Relaxed structures from a DFT study of a vacancy of Si next to interstitial O in Si (Fd-3m)

They can include metastable forms and reference structures, such as a clean host or a free molecule. Learned potentials proposed many of the starting structures, and made any amorphous part.

A periodic cell (OSi215), relaxed in HSE06:
216
Lattice="16.3327 0 0 0 0 16.3327 0 -16.3327 0" pbc="T T T"
Si 6.141 -15.652 0.672
Si 0.684 -15.648 0.691
Si 11.548 -15.648 0.698
Si 3.413 -12.92 0.684
Si 8.842 -12.93 0.673
Si 14.286 -12.909 0.698
Si 0.681 -10.192 0.672
Si 6.125 -10.208 0.68
Si 11.568 -10.203 0.673
Si 3.403 -7.491 0.673
Si 8.847 -7.486 0.68
Si 14.29 -7.502 0.672
Si 0.685 -4.785 0.698
Si 6.13 -4.764 0.673
Si 11.558 -4.775 0.684
Si 3.424 -2.047 0.698
Si 8.831 -2.043 0.672
Si 14.287 -2.046 0.691
Si 4.784 -14.286 2.031
Si 15.653 -14.281 2.04
Si 7.486 -11.57 2.042
Si 2.047 -11.549 2.031
Si 4.763 -8.846 2.042
Si 10.208 -8.848 2.042
Si 15.652 -8.847 2.048
Si 7.485 -6.124 2.042
Si 12.925 -6.145 2.031
Si 10.187 -3.408 2.031
Si 15.651 -3.413 2.04
Si 2.052 -0.68 2.04
Si 7.486 -0.681 2.048
Si 12.919 -0.681 2.04
Si 10.189 -14.287 2.054
Si 12.925 -11.551 2.054
Si 2.046 -6.143 2.054
Si 4.782 -3.408 2.054
Si 8.839 -15.652 3.419
Si 3.424 -15.648 3.384
Si 14.288 -15.649 3.388
Si 0.685 -12.909 3.384
Si 6.131 -12.929 3.411
Si 11.56 -12.921 3.402
Si 3.404 -10.201 3.411
Si 8.848 -10.209 3.404
Si 14.291 -10.2 3.419
Si 0.681 -7.494 3.419
Si 6.124 -7.485 3.404
Si 11.568 -7.493 3.411
Si 3.412 -4.773 3.402
Si 8.84 -4.765 3.411
Si 14.286 -4.785 3.384
Si 0.684 -2.045 3.388
Si 6.133 -2.042 3.419
Si 11.548 -2.046 3.384
Si 2.068 -14.264 4.715
Si 12.927 -14.289 4.748
Si 2.044 -3.406 4.748
Si 12.903 -3.43 4.715
Si 15.652 -0.681 4.735
Si 7.481 -14.293 4.786
Si 4.767 -11.566 4.77
Si 10.205 -11.567 4.775
Si 15.657 -11.571 4.768
Si 2.04 -8.852 4.786
Si 7.486 -8.847 4.765
Si 12.931 -8.842 4.786
Si 4.766 -6.128 4.775
Si 10.204 -6.129 4.769
Si 15.647 -6.123 4.767
Si 7.491 -3.402 4.786
Si 4.762 -0.675 4.768
Si 10.209 -0.686 4.767
Si 0.709 -15.624 6.043
Si 14.262 -2.07 6.043
Si 6.112 -15.654 6.145
Si 11.581 -15.65 6.113
Si 3.404 -12.929 6.124
Si 8.853 -12.933 6.142
Si 14.289 -12.942 6.113
Si 0.679 -10.221 6.145
Si 6.128 -10.205 6.132
Si 11.572 -10.215 6.142
Si 3.4 -7.479 6.143
Si 8.844 -7.489 6.132
Si 14.292 -7.474 6.145
Si 0.683 -4.752 6.114
Si 6.118 -4.761 6.143
Si 11.568 -4.765 6.124
Si 3.39 -2.044 6.114
Si 8.859 -2.041 6.145
Si 15.678 -14.32 7.434
Si 15.626 -3.374 7.434
Si 2.013 -0.654 7.434
Si 12.959 -0.707 7.434
Si 4.736 -14.298 7.505
Si 10.229 -14.304 7.492
Si 2.035 -11.597 7.505
Si 7.483 -11.572 7.497
Si 12.942 -11.59 7.492
Si 4.76 -8.85 7.497
Si 10.211 -8.844 7.497
Si 15.652 -8.847 7.497
Si 2.029 -6.104 7.492
Si 7.489 -6.122 7.497
Si 12.937 -6.097 7.505
Si 4.743 -3.39 7.492
Si 10.235 -3.396 7.505
Si 7.486 -0.681 7.497
Si 14.55 -15.911 8.737
Si 0.422 -1.783 8.737
Si 3.352 -15.669 8.851
Si 8.857 -15.656 8.853
Si 0.664 -12.981 8.851
Si 11.666 -13.028 8.857
Si 6.111 -12.938 8.853
Si 3.395 -10.222 8.853
Si 8.868 -10.229 8.854
Si 14.295 -10.219 8.853
Si 0.677 -7.475 8.853
Si 6.104 -7.465 8.854
Si 11.577 -7.472 8.853
Si 8.86 -4.756 8.853
Si 3.305 -4.667 8.858
Si 14.307 -4.714 8.851
Si 6.114 -2.038 8.853
Si 11.619 -2.025 8.851
Si 1.864 -14.468 10.244
Si 13.112 -14.473 10.159
Si 7.486 -14.295 10.207
Si 4.71 -11.623 10.221
Si 10.26 -11.621 10.197
Si 15.653 -11.594 10.206
Si 2.038 -8.847 10.207
Si 7.486 -8.847 10.208
Si 12.934 -8.847 10.207
Si 4.712 -6.073 10.197
Si 10.261 -6.072 10.22
Si 15.651 -6.1 10.206
Si 7.486 -3.399 10.207
Si 1.86 -3.221 10.159
Si 13.107 -3.226 10.243
Si 4.739 -0.679 10.206
Si 10.232 -0.682 10.206
O 15.652 -0.681 11.29
Si 6.114 -15.655 11.561
Si 11.617 -15.665 11.556
Si 3.303 -13.03 11.558
Si 14.304 -12.978 11.556
Si 8.858 -12.936 11.562
Si 0.677 -10.219 11.561
Si 6.103 -10.23 11.561
Si 11.575 -10.219 11.562
Si 3.397 -7.475 11.562
Si 8.868 -7.465 11.561
Si 14.294 -7.476 11.561
Si 6.114 -4.758 11.562
Si 0.667 -4.716 11.556
Si 11.668 -4.665 11.558
Si 3.355 -2.029 11.556
Si 8.857 -2.039 11.561
Si 0.471 -15.862 11.734
Si 14.5 -1.832 11.735
Si 4.748 -14.3 12.924
Si 10.234 -14.295 12.907
Si 2.033 -11.585 12.924
Si 7.489 -11.571 12.92
Si 12.934 -11.596 12.907
Si 10.209 -8.85 12.919
Si 4.762 -8.844 12.919
Si 15.652 -8.847 12.917
Si 2.037 -6.098 12.907
Si 7.483 -6.124 12.919
Si 12.939 -6.109 12.924
Si 4.737 -3.399 12.907
Si 10.223 -3.394 12.924
Si 7.486 -0.681 12.917
Si 15.625 -14.281 12.999
Si 15.679 -3.413 12.999
Si 2.052 -0.708 12.999
Si 12.919 -0.654 13
Si 8.859 -15.654 14.269
Si 3.41 -15.645 14.315
Si 0.688 -12.923 14.315
Si 6.12 -12.931 14.275
Si 11.568 -12.93 14.29
Si 3.402 -10.213 14.275
Si 8.844 -10.205 14.285
Si 14.292 -10.221 14.269
Si 0.679 -7.473 14.269
Si 6.127 -7.489 14.285
Si 11.57 -7.481 14.275
Si 3.403 -4.764 14.289
Si 8.852 -4.763 14.275
Si 14.284 -4.772 14.315
Si 6.112 -2.041 14.269
Si 11.561 -2.05 14.315
Si 14.263 -15.625 14.365
Si 0.708 -2.069 14.365
Si 7.493 -14.292 15.63
Si 4.767 -11.566 15.643
Si 10.205 -11.567 15.647
Si 12.931 -8.854 15.63
Si 2.041 -8.84 15.63
Si 4.766 -6.127 15.647
Si 10.204 -6.129 15.643
Si 7.478 -3.402 15.63
Si 2.048 -14.285 15.669
Si 12.905 -14.266 15.698
Si 15.647 -11.56 15.658
Si 7.486 -8.847 15.651
Si 15.657 -6.134 15.658
Si 2.066 -3.428 15.698
Si 12.924 -3.409 15.669
Si 4.773 -0.686 15.658
Si 10.199 -0.676 15.657
Si 15.652 -0.681 15.676

A periodic cell (OSi215, charge -1, net moment 1 μB), relaxed in HSE06:
216
Lattice="16.3327 0 0 0 0 16.3327 0 -16.3327 0" pbc="T T T"
Si 0.683 -15.65 0.681
Si 6.14 -15.651 0.674
Si 11.562 -15.652 0.682
Si 3.412 -12.921 0.681
Si 8.848 -12.932 0.675
Si 14.291 -12.923 0.682
Si 0.682 -10.193 0.674
Si 6.125 -10.207 0.679
Si 11.571 -10.21 0.675
Si 3.401 -7.484 0.675
Si 8.846 -7.487 0.679
Si 14.29 -7.501 0.674
Si 0.681 -4.771 0.682
Si 6.123 -4.762 0.675
Si 11.56 -4.773 0.681
Si 3.41 -2.042 0.682
Si 8.832 -2.043 0.674
Si 14.289 -2.044 0.681
Si 4.782 -14.285 2.032
Si 10.203 -14.292 2.045
Si 15.654 -14.286 2.038
Si 2.048 -11.55 2.032
Si 7.489 -11.57 2.04
Si 12.931 -11.565 2.045
Si 10.209 -8.85 2.04
Si 4.763 -8.844 2.04
Si 15.652 -8.847 2.045
Si 2.041 -6.129 2.045
Si 7.483 -6.124 2.04
Si 12.923 -6.144 2.032
Si 4.768 -3.402 2.045
Si 10.189 -3.409 2.032
Si 15.65 -3.408 2.038
Si 2.047 -0.679 2.038
Si 7.486 -0.681 2.045
Si 12.925 -0.683 2.038
Si 8.844 -15.653 3.409
Si 14.291 -15.652 3.393
Si 3.42 -15.647 3.384
Si 0.686 -12.913 3.384
Si 6.133 -12.928 3.41
Si 11.568 -12.929 3.402
Si 3.404 -10.199 3.41
Si 8.849 -10.21 3.404
Si 14.292 -10.205 3.409
Si 0.679 -7.489 3.409
Si 6.122 -7.484 3.404
Si 11.567 -7.495 3.41
Si 3.404 -4.765 3.402
Si 8.838 -4.766 3.41
Si 14.286 -4.781 3.384
Si 0.681 -2.042 3.393
Si 6.128 -2.041 3.409
Si 11.552 -2.047 3.384
Si 2.064 -14.268 4.723
Si 12.907 -3.426 4.723
Si 7.49 -14.292 4.779
Si 12.931 -14.293 4.757
Si 4.769 -11.564 4.768
Si 10.21 -11.571 4.77
Si 15.66 -11.565 4.761
Si 12.931 -8.851 4.779
Si 2.041 -8.843 4.779
Si 7.486 -8.847 4.763
Si 4.762 -6.123 4.77
Si 10.202 -6.13 4.768
Si 15.644 -6.129 4.761
Si 2.04 -3.401 4.757
Si 7.482 -3.402 4.779
Si 4.767 -0.673 4.761
Si 10.204 -0.688 4.761
Si 15.652 -0.681 4.75
Si 11.567 -15.656 6.112
Si 0.708 -15.624 6.065
Si 6.12 -15.65 6.138
Si 3.406 -12.926 6.124
Si 8.859 -12.934 6.14
Si 14.295 -12.929 6.113
Si 0.683 -10.213 6.138
Si 6.129 -10.203 6.132
Si 11.572 -10.221 6.14
Si 3.399 -7.473 6.14
Si 8.842 -7.49 6.132
Si 14.289 -7.482 6.138
Si 0.677 -4.765 6.112
Si 6.112 -4.76 6.14
Si 11.565 -4.768 6.124
Si 14.263 -2.07 6.065
Si 3.404 -2.038 6.113
Si 8.851 -2.044 6.138
Si 15.687 -14.281 7.441
Si 15.618 -3.413 7.44
Si 12.92 -0.715 7.44
Si 2.051 -0.646 7.441
Si 4.752 -14.29 7.5
Si 10.229 -14.303 7.496
Si 2.043 -11.58 7.5
Si 7.491 -11.57 7.493
Si 12.941 -11.59 7.496
Si 10.209 -8.852 7.493
Si 4.762 -8.842 7.493
Si 15.652 -8.847 7.495
Si 2.03 -6.104 7.496
Si 7.481 -6.123 7.493
Si 12.928 -6.114 7.5
Si 4.742 -3.391 7.496
Si 10.219 -3.404 7.5
Si 7.486 -0.681 7.495
Si 14.5 -15.862 8.706
Si 0.471 -1.832 8.706
Si 8.858 -15.659 8.854
Si 3.374 -15.64 8.86
Si 0.693 -12.959 8.86
Si 11.675 -13.037 8.868
Si 6.124 -12.929 8.852
Si 3.403 -10.209 8.852
Si 8.871 -10.232 8.856
Si 14.298 -10.219 8.854
Si 0.674 -7.475 8.854
Si 6.101 -7.462 8.856
Si 11.568 -7.485 8.852
Si 8.848 -4.765 8.852
Si 3.296 -4.657 8.868
Si 14.279 -4.736 8.86
Si 11.597 -2.053 8.86
Si 6.114 -2.035 8.854
O 15.65 -0.682 9.082
Si 13.113 -14.474 10.189
Si 7.489 -14.295 10.208
Si 4.75 -11.583 10.217
Si 10.265 -11.626 10.197
Si 15.657 -11.591 10.209
Si 12.934 -8.85 10.208
Si 2.038 -8.844 10.208
Si 7.486 -8.847 10.206
Si 4.707 -6.068 10.197
Si 10.222 -6.111 10.217
Si 15.647 -6.103 10.209
Si 7.482 -3.399 10.208
Si 1.859 -3.22 10.189
Si 4.741 -0.676 10.209
Si 10.23 -0.685 10.209
Si 1.961 -14.372 10.267
Si 13.01 -3.323 10.266
Si 0.55 -15.783 11.58
Si 6.117 -15.652 11.565
Si 11.623 -15.686 11.572
Si 3.369 -12.963 11.557
Si 14.325 -12.984 11.572
Si 8.865 -12.942 11.565
Si 0.68 -10.216 11.565
Si 6.121 -10.211 11.566
Si 11.581 -10.226 11.565
Si 3.391 -7.468 11.565
Si 8.85 -7.483 11.566
Si 14.291 -7.478 11.565
Si 6.107 -4.752 11.565
Si 0.647 -4.71 11.572
Si 11.602 -4.731 11.557
Si 3.349 -2.008 11.572
Si 8.855 -2.042 11.565
Si 14.42 -1.913 11.581
Si 4.753 -14.293 12.929
Si 10.239 -14.307 12.91
Si 2.04 -11.579 12.929
Si 7.495 -11.572 12.92
Si 12.946 -11.601 12.91
Si 10.211 -8.856 12.92
Si 4.761 -8.838 12.92
Si 15.652 -8.847 12.921
Si 2.026 -6.093 12.91
Si 7.477 -6.122 12.92
Si 12.932 -6.114 12.928
Si 4.732 -3.387 12.91
Si 10.218 -3.401 12.928
Si 7.486 -0.681 12.921
Si 15.685 -14.32 12.952
Si 15.62 -3.375 12.952
Si 12.958 -0.713 12.952
Si 2.013 -0.648 12.952
Si 3.402 -15.651 14.303
Si 8.861 -15.656 14.275
Si 14.286 -15.647 14.306
Si 0.681 -12.93 14.303
Si 6.127 -12.931 14.28
Si 11.576 -12.937 14.287
Si 3.401 -10.206 14.28
Si 8.849 -10.21 14.288
Si 14.295 -10.222 14.275
Si 0.676 -7.472 14.275
Si 6.123 -7.484 14.288
Si 11.57 -7.488 14.28
Si 3.396 -4.757 14.287
Si 8.845 -4.762 14.279
Si 14.29 -4.763 14.303
Si 0.686 -2.046 14.306
Si 6.111 -2.038 14.275
Si 11.569 -2.043 14.303
Si 7.496 -14.293 15.636
Si 4.768 -11.565 15.642
Si 10.212 -11.573 15.646
Si 12.932 -8.858 15.636
Si 2.04 -8.836 15.636
Si 7.486 -8.847 15.649
Si 4.76 -6.121 15.646
Si 10.203 -6.129 15.642
Si 7.475 -3.401 15.636
Si 2.049 -14.284 15.661
Si 12.929 -14.29 15.662
Si 15.656 -11.563 15.655
Si 15.648 -6.131 15.655
Si 2.042 -3.403 15.662
Si 12.923 -3.41 15.661
Si 4.769 -0.676 15.655
Si 10.202 -0.685 15.655
Si 15.652 -0.681 15.657

A periodic cell (OSi215, charge +1, net moment 1 μB), relaxed in HSE06:
216
Lattice="16.3327 0 0 0 0 16.3327 0 -16.3327 0" pbc="T T T"
Si 0.68 -15.65 0.689
Si 6.119 -15.652 0.674
Si 11.553 -15.646 0.696
Si 3.4 -12.93 0.68
Si 8.836 -12.926 0.677
Si 14.285 -12.914 0.696
Si 0.677 -10.213 0.674
Si 6.122 -10.209 0.682
Si 11.565 -10.197 0.677
Si 3.405 -7.496 0.678
Si 8.848 -7.483 0.682
Si 14.291 -7.48 0.674
Si 0.685 -4.78 0.698
Si 6.136 -4.766 0.678
Si 11.569 -4.761 0.68
Si 3.419 -2.045 0.698
Si 8.852 -2.038 0.674
Si 14.29 -2.041 0.689
Si 4.765 -14.289 2.039
Si 10.19 -14.284 2.048
Si 15.651 -14.284 2.043
Si 2.04 -11.567 2.039
Si 7.481 -11.568 2.046
Si 12.923 -11.551 2.048
Si 4.763 -8.85 2.046
Si 10.207 -8.842 2.046
Si 15.65 -8.844 2.033
Si 2.046 -6.142 2.05
Si 7.489 -6.124 2.046
Si 12.928 -6.126 2.039
Si 4.781 -3.407 2.05
Si 10.206 -3.401 2.039
Si 15.651 -3.408 2.042
Si 2.048 -0.68 2.042
Si 7.484 -0.678 2.033
Si 12.923 -0.679 2.043
Si 3.406 -15.649 3.4
Si 8.828 -15.646 3.404
Si 14.283 -15.644 3.393
Si 0.678 -12.922 3.4
Si 6.12 -12.929 3.407
Si 11.557 -12.917 3.399
Si 3.4 -10.211 3.406
Si 8.844 -10.205 3.405
Si 14.285 -10.189 3.404
Si 0.685 -7.5 3.408
Si 6.126 -7.487 3.405
Si 11.568 -7.481 3.407
Si 3.415 -4.776 3.398
Si 8.85 -4.761 3.406
Si 14.288 -4.766 3.4
Si 0.683 -2.044 3.392
Si 6.139 -2.045 3.408
Si 11.561 -2.038 3.4
Si 2.047 -3.407 4.745
Si 15.651 -0.679 4.739
Si 2.047 -14.281 4.754
Si 7.473 -14.289 4.775
Si 12.922 -14.282 4.751
Si 4.76 -11.57 4.769
Si 10.202 -11.562 4.772
Si 15.651 -11.554 4.754
Si 2.04 -8.859 4.776
Si 7.485 -8.846 4.769
Si 12.928 -8.834 4.775
Si 4.768 -6.129 4.773
Si 10.209 -6.12 4.769
Si 15.644 -6.135 4.757
Si 7.498 -3.4 4.776
Si 12.921 -3.408 4.754
Si 4.774 -0.672 4.757
Si 10.193 -0.679 4.754
Si 6.117 -15.652 6.142
Si 0.669 -15.643 6.091
Si 11.549 -15.635 6.1
Si 3.398 -12.931 6.132
Si 8.839 -12.926 6.132
Si 14.275 -12.91 6.1
Si 0.677 -10.218 6.14
Si 6.123 -10.208 6.128
Si 11.565 -10.199 6.132
Si 3.407 -7.496 6.13
Si 8.848 -7.483 6.128
Si 14.291 -7.477 6.142
Si 0.706 -4.782 6.1
Si 6.135 -4.768 6.13
Si 11.57 -4.759 6.132
Si 3.421 -2.066 6.1
Si 8.857 -2.037 6.14
Si 14.282 -2.03 6.091
Si 15.661 -14.264 7.448
Si 15.61 -3.43 7.441
Si 12.903 -0.689 7.448
Si 2.069 -0.638 7.441
Si 4.747 -14.293 7.502
Si 10.203 -14.289 7.488
Si 2.034 -11.587 7.504
Si 7.476 -11.568 7.496
Si 12.928 -11.564 7.488
Si 4.763 -8.856 7.497
Si 10.207 -8.837 7.496
Si 15.65 -8.849 7.494
Si 2.04 -6.135 7.49
Si 7.496 -6.123 7.497
Si 12.932 -6.107 7.502
Si 4.774 -3.401 7.49
Si 10.226 -3.395 7.504
Si 7.488 -0.678 7.494
Si 0.896 -2.257 8.609
Si 14.175 -15.536 8.696
Si 11.561 -12.922 8.842
Si 8.84 -10.201 8.849
Si 6.126 -7.487 8.848
Si 3.413 -4.774 8.832
Si 3.387 -15.659 8.874
Si 8.847 -15.649 8.854
Si 0.666 -12.955 8.863
Si 6.113 -12.934 8.857
Si 3.396 -10.222 8.855
Si 14.288 -10.208 8.854
Si 0.681 -7.492 8.855
Si 11.573 -7.473 8.857
Si 8.861 -4.757 8.855
Si 14.298 -4.748 8.874
Si 6.131 -2.042 8.855
Si 11.594 -2.026 8.863
Si 1.873 -14.456 10.231
Si 7.482 -14.29 10.213
Si 12.922 -14.282 10.222
Si 4.71 -11.621 10.221
Si 10.201 -11.562 10.212
Si 15.644 -11.576 10.213
Si 2.041 -8.854 10.214
Si 7.483 -8.844 10.219
Si 12.929 -8.843 10.213
Si 4.768 -6.129 10.22
Si 10.261 -6.071 10.221
Si 15.658 -6.126 10.214
Si 7.494 -3.402 10.214
Si 13.095 -3.234 10.231
Si 4.765 -0.686 10.214
Si 10.215 -0.673 10.213
Si 2.06 -3.421 10.257
O 15.691 -0.719 11.048
Si 0.457 -15.89 11.636
Si 6.122 -15.652 11.574
Si 11.571 -15.649 11.58
Si 3.306 -13.026 11.559
Si 8.843 -12.927 11.572
Si 14.288 -12.932 11.58
Si 0.676 -10.216 11.571
Si 6.101 -10.231 11.566
Si 11.566 -10.204 11.572
Si 3.403 -7.492 11.574
Si 8.87 -7.461 11.566
Si 14.291 -7.482 11.574
Si 0.673 -4.775 11.591
Si 6.132 -4.764 11.574
Si 11.665 -4.667 11.559
Si 3.414 -2.034 11.591
Si 8.855 -2.036 11.571
Si 14.529 -1.818 11.637
Si 4.743 -14.302 12.926
Si 10.207 -14.283 12.934
Si 15.617 -14.315 12.949
Si 2.029 -11.591 12.926
Si 7.478 -11.569 12.931
Si 12.922 -11.568 12.934
Si 4.764 -8.855 12.933
Si 10.208 -8.839 12.931
Si 15.652 -8.848 12.93
Si 2.051 -6.13 12.94
Si 7.494 -6.124 12.933
Si 12.941 -6.103 12.926
Si 4.77 -3.411 12.94
Si 10.23 -3.389 12.926
Si 7.488 -0.68 12.93
Si 12.954 -0.645 12.949
Si 15.685 -3.386 12.963
Si 2.025 -0.713 12.963
Si 3.391 -15.656 14.294
Si 8.847 -15.649 14.29
Si 14.266 -15.627 14.35
Si 0.674 -12.948 14.287
Si 6.111 -12.932 14.283
Si 11.562 -12.923 14.3
Si 3.398 -10.222 14.283
Si 8.841 -10.202 14.289
Si 14.288 -10.207 14.29
Si 0.68 -7.489 14.292
Si 6.13 -7.491 14.29
Si 11.572 -7.472 14.283
Si 3.409 -4.77 14.303
Si 8.862 -4.759 14.283
Si 14.295 -4.752 14.294
Si 6.128 -2.041 14.292
Si 11.587 -2.035 14.287
Si 0.707 -2.068 14.354
Si 7.478 -14.29 15.645
Si 15.645 -11.576 15.647
Si 2.041 -8.856 15.647
Si 12.929 -8.839 15.645
Si 7.495 -3.402 15.647
Si 10.216 -0.673 15.647
Si 2.037 -14.294 15.656
Si 12.908 -14.268 15.69
Si 4.761 -11.571 15.652
Si 10.2 -11.56 15.654
Si 7.486 -8.846 15.657
Si 4.772 -6.132 15.656
Si 10.21 -6.122 15.652
Si 15.658 -6.119 15.65
Si 2.064 -3.425 15.695
Si 12.933 -3.398 15.657
Si 4.759 -0.686 15.65
Si 15.652 -0.68 15.668

A periodic cell (OSi215, charge -1, net moment 1 μB), relaxed in HSE06:
216
Lattice="16.3327 0 0 0 0 16.3327 0 -16.3327 0" pbc="T T T"
Si 0.681 -15.652 0.688
Si 6.128 -15.653 0.673
Si 11.552 -15.647 0.698
Si 3.404 -12.929 0.68
Si 8.838 -12.928 0.672
Si 14.286 -12.913 0.698
Si 0.68 -10.205 0.673
Si 6.123 -10.21 0.678
Si 11.567 -10.199 0.672
Si 3.405 -7.494 0.672
Si 8.849 -7.483 0.678
Si 14.292 -7.489 0.673
Si 0.686 -4.781 0.698
Si 6.134 -4.765 0.672
Si 11.568 -4.765 0.68
Si 3.42 -2.047 0.698
Si 8.844 -2.04 0.673
Si 14.291 -2.042 0.688
Si 4.768 -14.292 2.037
Si 10.189 -14.284 2.05
Si 15.65 -14.286 2.044
Si 2.041 -11.565 2.037
Si 7.483 -11.57 2.042
Si 12.924 -11.55 2.05
Si 4.763 -8.85 2.042
Si 10.209 -8.844 2.042
Si 15.652 -8.847 2.036
Si 2.048 -6.143 2.05
Si 7.489 -6.124 2.042
Si 12.931 -6.129 2.037
Si 4.783 -3.409 2.05
Si 10.204 -3.402 2.037
Si 15.654 -3.408 2.044
Si 2.047 -0.682 2.044
Si 7.486 -0.68 2.036
Si 12.925 -0.678 2.044
Si 3.41 -15.652 3.399
Si 8.832 -15.651 3.408
Si 14.289 -15.65 3.4
Si 0.681 -12.923 3.399
Si 6.123 -12.932 3.407
Si 11.56 -12.921 3.401
Si 3.401 -10.209 3.407
Si 8.846 -10.207 3.402
Si 14.29 -10.193 3.408
Si 0.682 -7.501 3.408
Si 6.126 -7.486 3.402
Si 11.571 -7.484 3.407
Si 3.412 -4.773 3.401
Si 8.849 -4.762 3.407
Si 14.291 -4.771 3.399
Si 0.683 -2.044 3.4
Si 6.14 -2.043 3.408
Si 11.562 -2.042 3.399
Si 2.043 -14.29 4.752
Si 7.475 -14.293 4.779
Si 12.923 -14.284 4.753
Si 4.76 -11.573 4.769
Si 10.204 -11.564 4.772
Si 15.648 -11.563 4.759
Si 2.04 -8.857 4.779
Si 7.486 -8.847 4.766
Si 12.932 -8.836 4.779
Si 4.768 -6.129 4.772
Si 10.212 -6.121 4.769
Si 15.657 -6.13 4.759
Si 2.049 -3.41 4.753
Si 7.497 -3.401 4.779
Si 12.93 -3.403 4.752
Si 4.77 -0.685 4.759
Si 10.202 -0.676 4.759
Si 15.652 -0.68 4.757
Si 6.111 -15.656 6.139
Si 11.569 -15.651 6.111
Si 0.686 -15.647 6.108
Si 3.396 -12.937 6.128
Si 8.845 -12.931 6.135
Si 14.29 -12.93 6.111
Si 0.677 -10.222 6.139
Si 6.123 -10.21 6.127
Si 11.57 -10.206 6.135
Si 3.402 -7.488 6.135
Si 8.849 -7.484 6.127
Si 14.295 -7.472 6.139
Si 0.682 -4.763 6.111
Si 6.127 -4.762 6.135
Si 11.576 -4.757 6.128
Si 3.403 -2.042 6.111
Si 8.861 -2.037 6.139
Si 14.287 -2.046 6.108
Si 4.732 -14.307 7.504
Si 10.219 -14.293 7.486
Si 15.62 -14.319 7.462
Si 2.026 -11.6 7.504
Si 7.477 -11.572 7.494
Si 12.932 -11.579 7.486
Si 4.761 -8.856 7.494
Si 10.211 -8.838 7.494
Si 15.652 -8.847 7.494
Si 2.04 -6.114 7.486
Si 7.495 -6.122 7.494
Si 12.946 -6.093 7.504
Si 4.754 -3.401 7.486
Si 10.24 -3.386 7.504
Si 15.685 -3.374 7.462
Si 2.014 -0.713 7.462
Si 7.486 -0.68 7.494
Si 12.958 -0.648 7.462
Si 14.421 -15.782 8.834
Si 3.349 -15.686 8.842
Si 8.855 -15.652 8.849
Si 0.647 -12.984 8.843
Si 6.107 -12.942 8.849
Si 3.391 -10.226 8.849
Si 8.85 -10.211 8.849
Si 14.291 -10.216 8.849
Si 0.681 -7.478 8.849
Si 6.122 -7.482 8.849
Si 11.581 -7.468 8.849
Si 8.865 -4.752 8.849
Si 14.325 -4.71 8.842
Si 6.117 -2.041 8.849
Si 11.623 -2.008 8.843
Si 0.55 -1.911 8.834
Si 11.602 -12.963 8.858
Si 3.37 -4.73 8.858
Si 13.01 -14.371 10.148
Si 1.961 -3.322 10.147
Si 1.859 -14.474 10.225
Si 7.483 -14.295 10.206
Si 4.707 -11.626 10.217
Si 10.222 -11.583 10.198
Si 15.648 -11.591 10.205
Si 2.038 -8.85 10.206
Si 7.486 -8.847 10.209
Si 12.934 -8.843 10.206
Si 4.75 -6.111 10.197
Si 10.265 -6.068 10.217
Si 15.657 -6.102 10.205
Si 7.489 -3.399 10.206
Si 13.113 -3.22 10.225
Si 4.742 -0.685 10.205
Si 10.23 -0.676 10.205
O 15.652 -0.68 11.332
Si 3.296 -13.036 11.546
Si 11.676 -4.657 11.546
Si 6.114 -15.659 11.56
Si 11.598 -15.64 11.554
Si 14.279 -12.958 11.554
Si 8.848 -12.929 11.563
Si 0.674 -10.219 11.56
Si 6.101 -10.232 11.558
Si 11.568 -10.209 11.563
Si 3.404 -7.485 11.563
Si 8.871 -7.462 11.558
Si 14.298 -7.475 11.56
Si 6.124 -4.764 11.563
Si 0.693 -4.735 11.554
Si 3.374 -2.053 11.554
Si 8.858 -2.035 11.56
Si 0.471 -15.862 11.708
Si 14.501 -1.832 11.708
Si 4.743 -14.302 12.918
Si 10.219 -14.29 12.915
Si 2.03 -11.59 12.918
Si 7.481 -11.57 12.922
Si 12.929 -11.58 12.915
Si 4.763 -8.852 12.922
Si 10.21 -8.842 12.922
Si 15.652 -8.847 12.92
Si 2.043 -6.113 12.915
Si 7.491 -6.123 12.922
Si 12.942 -6.103 12.918
Si 4.753 -3.404 12.915
Si 10.229 -3.391 12.918
Si 7.486 -0.68 12.92
Si 15.618 -14.281 12.974
Si 15.687 -3.412 12.974
Si 2.052 -0.715 12.974
Si 12.92 -0.646 12.974
Si 3.404 -15.656 14.302
Si 8.852 -15.65 14.276
Si 14.263 -15.624 14.349
Si 0.677 -12.928 14.302
Si 6.112 -12.933 14.274
Si 11.565 -12.926 14.29
Si 3.399 -10.22 14.274
Si 8.843 -10.203 14.282
Si 14.289 -10.212 14.276
Si 0.683 -7.481 14.276
Si 6.13 -7.49 14.282
Si 11.573 -7.473 14.274
Si 3.407 -4.767 14.29
Si 8.86 -4.76 14.274
Si 14.295 -4.765 14.302
Si 0.709 -2.07 14.349
Si 6.121 -2.044 14.276
Si 11.568 -2.038 14.302
Si 7.482 -14.292 15.636
Si 4.762 -11.571 15.645
Si 10.203 -11.563 15.646
Si 2.041 -8.851 15.636
Si 12.931 -8.843 15.636
Si 4.769 -6.13 15.646
Si 10.21 -6.123 15.645
Si 7.49 -3.402 15.636
Si 2.04 -14.292 15.657
Si 12.907 -14.268 15.692
Si 15.645 -11.565 15.653
Si 7.486 -8.847 15.651
Si 15.66 -6.128 15.653
Si 2.065 -3.425 15.692
Si 12.932 -3.401 15.657
Si 4.768 -0.688 15.653
Si 10.204 -0.673 15.653
Si 15.652 -0.68 15.664
